Relaxed point defects in LiCdCuGeS4 (I-4)

Each is one defect in a periodic cell, named by the atoms that it adds and removes. Nearby atoms may have rearranged, and its site needn't be the most stable one. Unless it was free, the lattice is the bulk crystal's, which may come from another functional.

S in place of one Li atom (Cd6Cu6Ge6Li5S25, charge +1), loosely relaxed in r2SCAN:
48
Lattice="2.6983 -8.0948 -5.6079 -2.6983 8.0948 -5.6079 10.7931 0 0" pbc="T T T"
S 10.674 0.122 -10.437
S 4.061 -1.276 -9.728
S 6.754 1.243 -9.718
S 9.56 -1.272 -9.368
S 1.231 1.293 -9.342
Cu 5.375 -2.713 -8.451
Cu 5.425 2.69 -8.462
Cu 10.9 -2.864 -8.291
Ge 2.801 -0.136 -8.315
Ge 7.987 0.101 -8.274
Cu -0.106 2.889 -8.228
S 3.932 -4.041 -7.229
S 3.983 1.369 -7.183
S 6.873 4.012 -7.235
S 9.343 -4.07 -7.11
S 1.485 -1.433 -7.082
S 6.786 -1.386 -7.147
S 9.314 1.413 -7.066
S 1.476 4.075 -7.086
Cd 10.92 -5.512 -5.724
Cd 5.313 -5.433 -5.687
Cd 5.479 5.397 -5.71
Cd -0.12 5.515 -5.744
Li 2.762 -2.771 -5.604
Li 8.018 -2.783 -5.627
Cd 0.012 -0.007 -5.584
Cd 5.373 0 -5.558
Li 2.791 2.761 -5.623
Li 8.037 2.753 -5.596
S 9.385 -1.519 -4.186
S 1.436 1.493 -4.175
S 9.427 4.004 -4.161
S 1.39 -4.015 -4.141
S 6.691 -4.049 -4.083
S 4.024 -1.482 -4.071
S 6.756 1.465 -4.084
S 4.111 4.041 -4.079
Ge 0.007 2.706 -2.95
Ge 10.806 -2.716 -2.934
Cu 2.688 0.008 -2.884
Cu 8.107 -0.04 -2.926
Ge 5.402 -2.707 -2.811
Ge 5.401 2.699 -2.807
S 9.576 1.299 -1.78
S 1.179 -1.289 -1.731
S 6.692 -1.314 -1.592
S 4.118 1.304 -1.58
Li 5.407 -0.009 -0.045

S in place of one Li atom (Cd6Cu6Ge6Li5S25, charge -1), loosely relaxed in r2SCAN:
48
Lattice="2.6983 -8.0948 -5.6079 -2.6983 8.0948 -5.6079 10.7931 0 0" pbc="T T T"
Li 5.456 -0.011 -11.179
S 4.104 -1.263 -9.64
S 1.282 1.106 -9.633
S 9.535 -1.266 -9.389
S 6.589 1.14 -9.395
Cu 5.448 -2.691 -8.384
Ge 2.714 -0.009 -8.377
Cu 0.06 2.613 -8.361
Cu 10.872 -2.788 -8.279
Cu 5.369 2.763 -8.267
Ge 8.092 -0.058 -8.226
S 4.017 -4.066 -7.16
S 9.454 -4.175 -7.053
S 1.53 -1.414 -7.074
S 3.915 1.383 -7.09
S 1.436 4.031 -7.112
S 6.85 4.108 -7.107
S 6.849 -1.465 -6.998
S 9.34 1.397 -7.041
S 12.274 -7.422 -6.014
Cd -0.021 5.607 -5.728
Li 8.13 -2.859 -5.595
Li 2.71 -2.824 -5.598
Cd 5.288 -0.079 -5.608
Cd 0.081 0.024 -5.584
Li 2.823 2.841 -5.605
Li 8.093 2.776 -5.578
Cd 5.325 -5.546 -5.548
Cd 5.553 5.634 -5.549
Cd 10.727 -5.571 -5.287
S 9.471 -1.539 -4.178
S 1.555 1.498 -4.17
S 6.667 1.457 -4.187
S -1.284 4.087 -4.177
S 1.399 -3.996 -3.992
S 6.742 -4.031 -4.045
S 3.989 -1.532 -4.039
S 4.146 4.049 -4.035
Cu 7.934 -0.194 -3.152
Ge 0.147 2.794 -3.003
Ge 5.398 -2.749 -2.79
Ge 10.841 -2.667 -2.794
Cu 2.743 -0.003 -2.809
Ge 5.43 2.697 -2.784
S 9.261 1.555 -2.235
S 6.659 -1.331 -1.595
S 1.175 -1.182 -1.601
S 4.18 1.305 -1.531

S in place of one Li atom (Cd6Cu6Ge6Li5S25, charge -3), loosely relaxed in r2SCAN:
48
Lattice="2.6983 -8.0948 -5.6079 -2.6983 8.0948 -5.6079 10.7931 0 0" pbc="T T T"
S 9.556 -0.322 -10.741
S 6.19 1.653 -9.914
S 4.138 -1.246 -9.646
S 1.386 1.175 -9.626
S 9.542 -1.732 -9.138
Ge 7.901 0.014 -8.534
Cu 5.445 -2.723 -8.379
Ge 2.807 0.05 -8.365
Cu 0.079 2.678 -8.394
Cu 5.335 2.87 -8.262
Cu 11.199 -2.854 -8.185
S 4.025 -4.121 -7.176
S 9.442 -4.072 -7.145
S 3.976 1.454 -7.064
S 9.389 1.466 -7.132
S 1.406 4.117 -7.12
S 6.908 4.081 -7.147
S 1.657 -1.345 -7.013
S 6.712 -1.546 -6.905
Cd 10.735 0.014 -5.707
Cd 5.531 5.595 -5.694
Cd 10.826 -5.642 -5.557
Li 2.809 -2.829 -5.614
Li 8.088 -2.848 -5.591
Cd 5.368 -0.039 -5.574
Li 8.182 2.747 -5.63
Li 2.695 2.807 -5.621
Cd -0.054 5.588 -5.646
Cd 5.477 -5.479 -5.541
S 1.425 1.439 -4.185
S 6.766 1.51 -4.151
S 4.075 4.047 -4.15
S 1.412 -4.013 -4.113
S 9.445 -1.503 -4.14
S 3.91 -1.432 -4.067
S -1.249 3.983 -4.119
S 6.678 -3.894 -3.982
Ge 10.872 -2.692 -2.862
Cu 2.652 0.034 -2.854
Cu 8.093 0.008 -2.947
Ge 0.079 2.67 -2.895
Ge 5.438 2.792 -2.871
Ge 5.318 -2.607 -2.802
S 9.542 1.352 -1.758
S 4.117 1.384 -1.699
S 1.205 -1.236 -1.62
S 6.609 -1.224 -1.608
Li 5.311 0.094 -0.084

S in place of one Li atom (Cd6Cu6Ge6Li5S25, charge +2, atomic moments summing to 0.8 μB), loosely relaxed in r2SCAN:
48
Lattice="2.6983 -8.0948 -5.6079 -2.6983 8.0948 -5.6079 10.7931 0 0" pbc="T T T"
S 10.775 0.013 -10.472
S 4.048 -1.259 -9.717
S 6.751 1.25 -9.714
S 9.563 -1.278 -9.383
S 1.23 1.276 -9.382
Cu 5.374 -2.696 -8.444
Cu 5.423 2.687 -8.446
Cu 10.894 -2.849 -8.293
Ge 2.796 -0.129 -8.292
Ge 7.994 0.117 -8.282
Cu -0.1 2.844 -8.275
S 3.927 -4.026 -7.225
S 6.804 -1.382 -7.158
S 3.981 1.374 -7.167
S 6.869 4.015 -7.224
S 9.345 -4.047 -7.111
S 1.473 -1.424 -7.075
S 9.323 1.412 -7.069
S 1.454 4.044 -7.105
Cd 10.897 -5.5 -5.723
Cd 5.324 -5.421 -5.705
Cd 5.466 5.405 -5.708
Cd -0.101 5.501 -5.728
Li 2.743 -2.766 -5.602
Li 8.016 -2.772 -5.617
Cd 0.006 -0.006 -5.571
Cd 5.388 -0.003 -5.564
Li 2.778 2.761 -5.615
Li 8.052 2.755 -5.599
S 9.42 4.008 -4.155
S 6.695 -4.061 -4.081
S 1.38 -4.013 -4.146
S 4.029 -1.491 -4.067
S 9.373 -1.508 -4.146
S 1.425 1.496 -4.143
S 6.759 1.481 -4.073
S 4.098 4.051 -4.078
Ge 10.796 -2.736 -2.934
Cu 2.726 0.01 -2.891
Cu 8.069 -0.023 -2.905
Ge -0.001 2.73 -2.938
Ge 5.393 -2.745 -2.815
Ge 5.404 2.736 -2.812
S 1.228 -1.304 -1.772
S 9.557 1.304 -1.781
S 6.659 -1.333 -1.6
S 4.141 1.324 -1.594
Li 5.402 -0.005 -0.034

S in place of one Li atom (Cd6Cu6Ge6Li5S25, charge -2, atomic moments summing to 0.7 μB), relaxed in r2SCAN:
48
Lattice="2.6983 -8.0948 -5.6079 -2.6983 8.0948 -5.6079 10.7931 0 0" pbc="T T T"
S 9.492 -0.402 -10.689
S 4.104 -1.226 -9.678
S 6.474 1.431 -9.701
S 1.329 1.169 -9.643
S 9.492 -1.821 -9.078
Ge 8.044 0.029 -8.494
Cu 5.432 -2.679 -8.406
Ge 2.769 0.055 -8.394
Cu 0.066 2.699 -8.414
Cu 5.309 2.839 -8.395
Cu 11.194 -2.898 -8.159
S 4.013 -4.068 -7.195
S 1.426 4.105 -7.151
S 6.879 4.059 -7.2
S 9.405 -4.093 -7.075
S 3.937 1.484 -7.118
S 9.382 1.459 -7.146
S 6.712 -1.363 -7.045
S 1.639 -1.339 -7.031
Li 8.055 -2.702 -5.664
Cd 10.773 0.025 -5.682
Cd 5.492 5.522 -5.709
Cd -0.056 5.559 -5.667
Li 8.09 -8.026 -5.646
Cd 10.857 -5.592 -5.566
Cd 5.37 -5.476 -5.567
Li 2.802 -2.792 -5.611
Cd 5.331 0.043 -5.587
Li 2.682 2.801 -5.611
Li 8.127 2.755 -5.639
S 1.406 -3.977 -4.112
S 6.701 -3.896 -4.091
S 9.434 -1.466 -4.144
S 3.954 -1.425 -4.074
S 1.443 1.431 -4.146
S 6.761 1.513 -4.118
S -1.264 3.957 -4.121
S 4.061 4.029 -4.117
Ge 10.848 -2.672 -2.865
Cu 8.104 0.029 -2.922
Ge 0.078 2.673 -2.882
Ge 5.357 -2.633 -2.832
Cu 2.688 0.018 -2.809
Ge 5.418 2.771 -2.833
S 9.575 1.34 -1.707
S 6.624 -1.253 -1.625
S 1.188 -1.24 -1.608
S 4.147 1.371 -1.609

S in place of one Cu atom (Cd6Cu5Ge6Li6S25, charge +1), loosely relaxed in r2SCAN:
48
Lattice="2.6983 -8.0948 -5.6079 -2.6983 8.0948 -5.6079 10.7931 0 0" pbc="T T T"
S 9.428 -1.376 -9.726
S 1.417 0.865 -9.74
S 6.7 1.255 -9.678
S 4.143 -1.292 -9.641
S -0.166 2.014 -8.828
Ge 7.985 -0.166 -8.557
Cu 10.785 -2.74 -8.418
Cu 5.384 2.708 -8.406
Cu 5.403 -2.743 -8.349
Ge 2.852 -0.147 -8.263
S 9.501 1.135 -7.352
S 6.861 4.014 -7.179
S 3.949 -4.017 -7.087
S 9.316 -3.978 -7.135
S 1.47 -1.468 -7.121
S 6.809 -1.366 -7.115
S 3.953 1.395 -7.122
S 1.577 4.185 -7.077
Cd 5.315 5.303 -5.673
Cd -0.008 5.466 -5.661
Cd 5.422 -5.363 -5.569
Cd 10.769 -5.321 -5.569
Li 8.083 -2.686 -5.582
Li 2.695 2.757 -5.61
Li 8.189 2.777 -5.649
Li 2.762 -2.68 -5.53
Cd 5.414 0.064 -5.533
Cd 0.218 -0.12 -5.433
S 12.009 -3.718 -4.103
S 9.307 -1.309 -4.062
S 6.79 1.566 -4.087
S 9.457 4.001 -4.077
S 6.76 -3.924 -4.03
S 4.043 -1.381 -4.026
S 1.406 1.531 -4.036
S 3.986 3.951 -4.032
Ge 5.443 -2.59 -2.753
Ge 10.679 -2.571 -2.802
Cu 2.69 0.048 -2.779
Cu 8.068 0.159 -2.804
Ge 5.386 2.741 -2.785
Ge -0.004 2.75 -2.783
S 1.191 -1.243 -1.551
S 6.732 -1.213 -1.548
S 4.149 1.341 -1.518
S 9.511 1.416 -1.533
Li 10.598 -0.072 -0.09
Li 5.403 0.007 -0.012

S in place of one Cd atom (Cd5Cu6Ge6Li6S25, charge +2), loosely relaxed in r2SCAN:
48
Lattice="2.6983 -8.0948 -5.6079 -2.6983 8.0948 -5.6079 10.7931 0 0" pbc="T T T"
S 9.437 -1.326 -9.774
S 1.354 1.32 -9.775
S 4.078 -1.259 -9.634
S 6.714 1.254 -9.635
Cu 10.702 -2.789 -8.477
Ge 8.036 -0.143 -8.537
Ge 2.756 0.139 -8.536
Cu 0.092 2.784 -8.478
Cu 5.391 -2.717 -8.351
Cu 5.401 2.711 -8.35
S 1.234 -1.26 -7.347
S 9.558 1.255 -7.347
S 9.311 -4.023 -7.125
S 3.848 -3.888 -7.089
S 6.862 -1.393 -7.136
S 3.929 1.388 -7.134
S 6.945 3.884 -7.09
S 1.483 4.02 -7.126
S 10.792 -0.003 -6.261
Cd 5.418 -5.239 -5.673
Cd 5.375 5.234 -5.673
Cd 10.791 -5.385 -5.594
Cd 5.396 -0.002 -5.596
Cd 0.002 5.38 -5.594
Li 8.169 -2.65 -5.537
Li 2.546 -2.573 -5.532
Li 2.619 2.645 -5.537
Li 8.245 2.57 -5.531
S 6.812 -3.951 -4.027
S 1.348 -3.948 -4.027
S 4.03 -1.436 -4.027
S 6.762 1.431 -4.028
S 3.981 3.944 -4.027
S 9.446 3.943 -4.027
S 9.426 -1.446 -3.929
S 1.366 1.441 -3.927
Ge 5.411 -2.705 -2.798
Cu 2.698 0.036 -2.768
Cu 8.096 -0.04 -2.771
Ge 5.385 2.701 -2.796
Ge 10.777 -2.71 -2.732
Ge 0.016 2.706 -2.731
S 1.264 -1.34 -1.506
S 6.665 -1.344 -1.531
S 4.131 1.34 -1.529
S 9.528 1.335 -1.507
Li 5.397 -0.003 -0.002
Li 10.791 -0.003 -0.028

S in place of one Cd atom (Cd5Cu6Ge6Li6S25, charge +1, atomic moments summing to 0.8 μB), loosely relaxed in r2SCAN:
48
Lattice="2.6983 -8.0948 -5.6079 -2.6983 8.0948 -5.6079 10.7931 0 0" pbc="T T T"
S 9.412 -1.323 -9.782
S 1.38 1.318 -9.783
S 4.096 -1.264 -9.646
S 6.696 1.259 -9.647
Cu 10.695 -2.809 -8.519
Ge 8.024 -0.126 -8.529
Ge 2.77 0.122 -8.528
Cu 0.098 2.804 -8.52
Cu 5.395 -2.725 -8.35
Cu 5.397 2.72 -8.35
S 1.24 -1.269 -7.399
S 9.553 1.265 -7.399
S 9.314 -4.014 -7.136
S 3.834 -3.869 -7.076
S 6.865 -1.399 -7.124
S 3.928 1.395 -7.123
S 6.958 3.864 -7.076
S 1.479 4.009 -7.136
S 0 -0.002 -6.323
Cd 5.419 -5.225 -5.68
Cd 5.373 5.22 -5.679
Cd 10.776 -5.368 -5.58
Cd 5.396 -0.003 -5.596
Cd 0.016 5.364 -5.58
Li 8.195 -2.628 -5.52
Li 2.53 -2.539 -5.544
Li 8.262 2.535 -5.543
Li 2.596 2.624 -5.52
S 1.344 -3.919 -4.041
S 6.812 -3.932 -4.035
S 4.022 -1.427 -4.023
S 6.771 1.422 -4.023
S 3.98 3.927 -4.035
S 9.449 3.915 -4.041
S 9.447 -1.435 -3.903
S 1.346 1.43 -3.902
Ge 5.405 -2.704 -2.798
Ge 5.387 2.699 -2.798
Ge 10.766 -2.71 -2.72
Cu 2.694 0.03 -2.734
Cu 8.099 -0.035 -2.734
Ge 0.026 2.705 -2.72
S 1.266 -1.355 -1.477
S 6.649 -1.355 -1.512
S 4.144 1.35 -1.512
S 9.526 1.35 -1.477
Li 5.396 -0.003 -0.002
Li 10.792 -0.002 -0.013

Li in place of one S atom (Cd6Cu6Ge6Li7S23, charge +1), relaxed in r2SCAN:
48
Lattice="2.6983 -8.0948 -5.6079 -2.6983 8.0948 -5.6079 10.7931 0 0" pbc="T T T"
S 4.062 -1.261 -9.683
S 1.295 1.226 -9.65
S 6.701 1.276 -9.696
S 9.476 -1.219 -9.634
Cu 5.352 -2.702 -8.38
Ge 2.708 -0.004 -8.427
Ge 8.058 0.031 -8.435
Cu -0.013 2.691 -8.415
Cu 5.429 2.694 -8.398
Cu 10.777 -2.649 -8.339
S 3.889 -4.092 -7.233
S 6.856 -1.386 -7.177
S 3.993 1.337 -7.172
S 9.3 1.427 -7.154
S 6.832 4.075 -7.169
S 9.319 -3.995 -7.125
S 1.49 -1.365 -7.111
S 1.389 4.035 -7.15
Li 2.89 2.855 -5.871
Cd 10.641 -0.116 -5.752
Li 2.726 -2.774 -5.66
Li 8.053 -8.079 -5.597
Li 13.427 -8.044 -5.634
Cd 10.817 -5.381 -5.62
Li 8.063 -2.678 -5.577
Cd 5.438 -0.022 -5.614
Li 8.056 2.774 -5.61
Cd -0.087 5.398 -5.57
Cd 5.434 5.492 -5.62
Cd 5.278 -5.306 -5.52
S 1.387 -3.933 -4.066
S 4.081 -1.539 -4.125
S 6.802 1.427 -4.069
S 4.041 3.924 -4.074
S 6.798 -3.982 -4.032
S 9.418 -1.403 -4.036
S 9.296 4.02 -4.048
Ge -0.057 2.49 -3.123
Li 2.492 2.555 -2.901
Ge 5.418 -2.743 -2.788
Ge 10.82 -2.68 -2.82
Ge 5.486 2.697 -2.814
Cu 8.08 0.001 -2.748
Cu 3.063 -0.392 -2.51
S 1.242 -1.251 -1.561
S 9.497 1.347 -1.559
S 4.082 1.375 -1.57
S 6.603 -1.315 -1.538

Li in place of one S atom (Cd6Cu6Ge6Li7S23, charge +3), relaxed in r2SCAN:
48
Lattice="2.6983 -8.0948 -5.6079 -2.6983 8.0948 -5.6079 10.7931 0 0" pbc="T T T"
Li 10.667 -0.053 -11.166
S 4.133 -1.21 -9.744
S 6.685 1.15 -9.68
S 1.293 1.228 -9.742
S 9.508 -1.365 -9.608
Cu 5.415 -2.657 -8.489
Ge 2.75 0.031 -8.517
Cu 0.011 2.726 -8.503
Cu 10.879 -2.837 -8.361
Ge 8.086 -0.06 -8.445
Cu 5.476 2.652 -8.391
S 3.983 -4.145 -7.411
S 9.362 1.368 -7.251
S 1.627 -1.452 -7.211
S 6.86 -1.418 -7.162
S 3.948 1.369 -7.195
S 1.447 4.027 -7.217
S 6.904 4.058 -7.232
S 9.335 -4.081 -7.143
Cd 10.557 -0.405 -6.026
Li 2.756 2.752 -5.756
Cd 0.095 5.582 -5.77
Cd 5.426 0.008 -5.674
Li 8 2.58 -5.737
Li 2.889 -2.775 -5.648
Li 8.114 -2.676 -5.602
Cd 5.433 5.354 -5.63
Cd 10.718 -5.45 -5.481
Cd 5.425 -5.301 -5.453
S 9.332 4.059 -4.436
S 1.403 -3.906 -4.149
S 4.187 -1.568 -4.14
S 9.426 -1.332 -4.068
S 6.728 1.459 -4.086
S 3.971 3.936 -4.113
S 6.917 -3.977 -4.045
Ge 10.816 -2.664 -2.903
Ge 5.353 2.707 -2.865
Ge 5.53 -2.746 -2.801
Cu 8.047 0.075 -2.808
Cu 3.15 -0.449 -2.551
Ge -0.801 3.513 -2.44
Li 1.284 1.423 -2.059
S 1.225 -1.159 -1.669
S 9.519 1.472 -1.685
S 3.983 1.39 -1.608
S 6.697 -1.314 -1.54
Li 5.369 0.049 -0.124

Li in place of one S atom (Cd6Cu6Ge6Li7S23, charge -1), loosely relaxed in r2SCAN:
48
Lattice="2.6983 -8.0948 -5.6079 -2.6983 8.0948 -5.6079 10.7931 0 0" pbc="T T T"
S 4.034 -1.287 -9.728
S 9.424 -1.212 -9.668
S 1.3 1.235 -9.682
S 6.703 1.231 -9.664
Cu 5.343 -2.693 -8.413
Ge 2.649 -0.07 -8.429
Cu 5.438 2.701 -8.444
Cu 10.698 -2.609 -8.313
Ge 8.118 0.056 -8.346
Cu -0.084 2.611 -8.348
S 3.999 1.309 -7.257
S 3.907 -4.034 -7.18
S 6.824 -1.392 -7.186
S 6.814 4.075 -7.185
S 9.268 -4.021 -7.149
S 1.365 -1.299 -7.114
S 1.427 3.968 -7.148
S 9.413 1.253 -7.027
Li 2.76 2.577 -5.789
Li 2.638 -2.729 -5.678
Li 8.094 2.702 -5.694
Cd 10.755 -5.379 -5.576
Li 8.155 -2.552 -5.585
Cd 5.355 -0.063 -5.624
Cd -0.093 5.331 -5.605
Cd 5.393 5.479 -5.628
Cd 5.314 -5.319 -5.543
Cd 1.092 0.279 -4.824
S 9.619 -1.278 -4.165
S 6.857 -3.963 -4.1
S 4.052 -1.577 -4.089
S 6.759 1.412 -4.109
S 3.981 3.887 -4.125
S 9.151 4.094 -4.089
S 1.361 -3.962 -4.026
Ge -0.185 2.612 -3.079
Li 2.373 2.492 -2.972
Cu 2.79 -0.176 -2.857
Ge 5.432 -2.785 -2.813
Ge 10.773 -2.637 -2.84
Cu 8.123 -0.053 -2.85
Ge 5.422 2.67 -2.844
S 1.261 -1.283 -1.554
S 6.62 -1.311 -1.593
S 4.038 1.324 -1.621
S 9.407 1.352 -1.537
Li 5.354 0.006 -0.019
Li 10.718 0.047 -0.046

Li in place of one S atom (Cd6Cu6Ge6Li7S23, charge -3), loosely relaxed in r2SCAN:
48
Lattice="2.6983 -8.0948 -5.6079 -2.6983 8.0948 -5.6079 10.7931 0 0" pbc="T T T"
S 9.364 -1.322 -9.698
S 3.987 -1.159 -9.694
S 6.679 1.191 -9.657
S 1.275 1.256 -9.729
Ge 2.61 0.012 -8.411
Ge 8.091 -0.022 -8.369
Cu -0.147 2.551 -8.446
Cu 5.443 2.706 -8.424
Cu 5.205 -2.624 -8.343
Cu 10.731 -2.619 -8.286
S 1.321 3.985 -7.346
S 6.786 -1.428 -7.173
S 3.972 1.373 -7.21
S 3.871 -4.038 -7.092
S 1.351 -1.243 -7.112
S 9.407 1.202 -7.094
S 6.821 4.039 -7.117
S 9.425 -3.965 -6.971
Li 2.509 2.6 -5.911
Li 2.614 -2.674 -5.663
Li 8.162 2.632 -5.661
Cd 5.42 -5.392 -5.611
Li 8.222 -2.529 -5.58
Cd 5.445 0.045 -5.591
Li 8.027 8.032 -5.615
Cd 10.771 -5.419 -5.532
Cd 0.066 5.264 -5.533
Cd 5.188 5.294 -5.543
Cd 1.133 0.262 -4.715
S 3.246 4.189 -4.466
S 6.876 -3.958 -4.122
S 4.061 -1.508 -4.127
S 9.683 -1.324 -4.105
S 7.007 1.268 -4.124
S 9.226 4.074 -4.059
S 1.374 -3.956 -4.023
Ge 5.57 2.92 -3.099
Ge -0.123 2.578 -2.995
Li 2.518 2.581 -3.002
Ge 5.428 -2.759 -2.871
Ge 10.8 -2.689 -2.777
Cu 8.218 -0.131 -2.795
Cu 2.838 -0.187 -2.74
S 4.106 1.376 -1.669
S 6.638 -1.335 -1.62
S 1.31 -1.36 -1.486
S 9.461 1.299 -1.457
Li 5.324 0.027 -0.102

Li in place of one S atom (Cd6Cu6Ge6Li7S23, charge +2, atomic moments summing to 0.8 μB), relaxed in r2SCAN:
48
Lattice="2.6983 -8.0948 -5.6079 -2.6983 8.0948 -5.6079 10.7931 0 0" pbc="T T T"
S 1.314 1.239 -9.751
S 4.135 -1.208 -9.744
S 6.663 1.19 -9.684
S 9.479 -1.309 -9.643
Cu 5.421 -2.656 -8.486
Ge 8.069 -0.025 -8.461
Ge 2.762 0.05 -8.518
Cu 0.013 2.718 -8.508
Cu 10.806 -2.773 -8.394
Cu 5.473 2.676 -8.382
Ge 1.801 -4.491 -7.811
S 4.057 -4.18 -7.407
S 9.35 1.385 -7.252
S 1.63 -1.411 -7.228
S 6.87 -1.407 -7.176
S 3.97 1.38 -7.188
S 1.431 4.028 -7.211
S 6.911 4.062 -7.227
S 9.306 -4.095 -7.149
Cd 10.538 -0.409 -6.048
Li 2.77 2.773 -5.77
Li 2.9 -2.802 -5.702
Cd 5.439 0.003 -5.667
Li 8.045 2.638 -5.692
Cd 0.045 5.52 -5.693
Li 8.106 -2.695 -5.612
Cd 5.437 5.369 -5.645
Li 7.981 8.061 -5.587
Cd 10.756 -5.508 -5.545
Cd 5.4 -5.263 -5.5
S 9.366 4.015 -4.343
S 1.401 -3.927 -4.162
S 4.166 -1.576 -4.159
S 9.432 -1.364 -4.086
S 6.75 1.445 -4.088
S 3.991 3.935 -4.129
S 6.9 -3.977 -4.039
Ge 10.833 -2.678 -2.908
Ge 5.358 2.69 -2.874
Ge 5.502 -2.752 -2.806
Cu 8.072 0.053 -2.805
Cu 3.148 -0.455 -2.553
Li 1.246 1.441 -2.101
S 1.247 -1.194 -1.663
S 9.564 1.369 -1.652
S 6.683 -1.321 -1.559
S 4.004 1.366 -1.613
Li 5.372 0.038 -0.119

Li in place of one S atom (Cd6Cu6Ge6Li7S23, charge -2, atomic moments summing to 0.7 μB), relaxed in r2SCAN:
48
Lattice="2.6983 -8.0948 -5.6079 -2.6983 8.0948 -5.6079 10.7931 0 0" pbc="T T T"
S 4.023 -1.263 -9.715
S 9.415 -1.22 -9.692
S 1.28 1.242 -9.666
S 6.704 1.232 -9.686
Cu 5.432 2.7 -8.461
Cu 5.318 -2.712 -8.441
Ge 2.649 -0.043 -8.42
Ge 8.101 0.038 -8.365
Cu 10.723 -2.564 -8.3
Cu -0.094 2.605 -8.342
S 4.002 1.334 -7.251
S 3.895 -4.045 -7.171
S 6.801 -1.409 -7.212
S 1.408 3.985 -7.175
S 6.8 4.052 -7.177
S 1.383 -1.271 -7.101
S 9.36 -3.895 -7.049
S 9.406 1.232 -7.049
Li 2.716 2.596 -5.808
Li 2.636 -2.73 -5.677
Li 8.118 2.687 -5.7
Cd 5.328 -5.368 -5.562
Cd 10.756 -5.344 -5.581
Li 8.162 -2.505 -5.575
Cd 5.391 -0.039 -5.624
Cd -0.071 5.329 -5.584
Cd 5.342 5.437 -5.608
Cd 1.106 0.284 -4.786
S 6.877 1.339 -4.188
S 3.835 3.947 -4.212
S 6.848 -3.962 -4.121
S 4.052 -1.565 -4.104
S 9.643 -1.282 -4.147
S 9.156 4.106 -4.081
S 1.382 -3.965 -4.008
Ge -0.179 2.612 -3.067
Li 2.418 2.473 -2.971
Cu 8.146 -0.055 -2.86
Ge 5.469 2.699 -2.851
Ge 5.433 -2.775 -2.83
Ge 10.764 -2.667 -2.831
Cu 2.776 -0.23 -2.809
S 6.632 -1.312 -1.611
S 3.964 1.246 -1.56
S 1.235 -1.322 -1.53
S 9.416 1.351 -1.518
Li 5.337 -0.002 -0.038
Li 10.719 0.044 -0.039

Cu in place of one S atom (Cd6Cu7Ge6Li6S23, charge +1), relaxed in r2SCAN:
48
Lattice="2.6983 -8.0948 -5.6079 -2.6983 8.0948 -5.6079 10.7931 0 0" pbc="T T T"
S 4.096 -1.258 -9.685
S 9.461 -1.265 -9.668
S 1.302 1.207 -9.659
S 6.705 1.283 -9.719
Ge 8.06 0.014 -8.469
Cu 5.362 -2.716 -8.371
Cu 10.813 -2.699 -8.399
Ge 2.734 -0.002 -8.437
Cu 0.022 2.692 -8.407
Cu 5.435 2.69 -8.397
S 1.532 -1.418 -7.165
S 6.857 -1.375 -7.181
S 3.965 1.368 -7.162
S 9.311 1.402 -7.186
S 3.883 -3.963 -7.105
S 9.347 -3.989 -7.142
S 1.424 4.036 -7.14
S 6.843 4.051 -7.147
Cd 10.562 -0.296 -5.897
Li 2.666 2.651 -5.704
Li 8.016 -8.051 -5.621
Cd 10.847 -5.388 -5.647
Li 8.06 -2.69 -5.587
Cd 5.431 0.001 -5.629
Li 8.109 2.748 -5.604
Cd -0.05 5.413 -5.59
Cd 5.373 5.455 -5.642
Cd 5.26 -5.266 -5.468
Li 2.689 -2.689 -5.542
S 4.082 -1.479 -4.085
S 6.813 1.439 -4.073
S 3.991 3.883 -4.08
S 9.408 3.966 -4.059
S 6.805 -3.951 -4.014
S 1.383 -3.949 -4.046
S 9.418 -1.413 -4.035
Ge 0.093 2.573 -3.007
Cu 2.408 2.509 -2.918
Ge 5.424 -2.707 -2.77
Ge 10.812 -2.694 -2.806
Cu 8.115 0.038 -2.758
Ge 5.492 2.72 -2.835
Cu 2.948 -0.242 -2.597
S 1.244 -1.269 -1.564
S 4.027 1.449 -1.608
S 9.57 1.359 -1.575
S 6.612 -1.263 -1.538
Li 10.74 0.015 -0.027

Cu in place of one S atom (Cd6Cu7Ge6Li6S23, charge +3), loosely relaxed in r2SCAN:
48
Lattice="2.6983 -8.0948 -5.6079 -2.6983 8.0948 -5.6079 10.7931 0 0" pbc="T T T"
S 4.102 -1.265 -9.72
S 9.476 -1.281 -9.716
S 1.281 1.173 -9.653
S 6.694 1.218 -9.717
Ge 2.745 -0.022 -8.46
Ge 8.086 -0.009 -8.477
Cu 10.803 -2.656 -8.438
Cu 5.399 -2.646 -8.391
Cu 0.03 2.673 -8.409
Cu 5.458 2.65 -8.404
S 9.376 -4.025 -7.196
S 1.549 -1.457 -7.187
S 6.917 -1.409 -7.18
S 3.994 1.325 -7.193
S 9.336 1.369 -7.202
S 1.442 4.017 -7.169
S 3.873 -3.85 -7.08
S 6.828 4.023 -7.14
Cd 10.52 -0.382 -5.951
Li 2.782 2.702 -5.802
Cd 5.469 -0.026 -5.664
Cd 5.356 5.442 -5.655
Cd -0.003 5.453 -5.668
Cd 10.758 -5.389 -5.575
Li 8.105 -2.728 -5.596
Li 8.112 2.694 -5.645
Cd 5.267 -5.293 -5.372
Li 2.581 -2.584 -5.395
S 4.137 -1.487 -4.093
S 6.818 1.427 -4.102
S 3.955 3.887 -4.078
S 9.404 4 -4.1
S 1.364 -3.99 -4.032
S 6.853 -3.97 -4.021
S 9.411 -1.422 -4.03
Ge 5.49 2.696 -2.881
Ge 5.458 -2.729 -2.784
Ge 10.784 -2.729 -2.807
Cu 8.101 0.021 -2.772
Ge -0.103 2.822 -2.753
Cu 2.993 -0.324 -2.56
Cu 2.386 2.776 -2.625
S 3.981 1.453 -1.655
S 1.222 -1.272 -1.601
S 9.527 1.362 -1.57
S 6.615 -1.267 -1.549
Li 5.305 0.047 -0.049
Li 10.763 0.007 -0.041
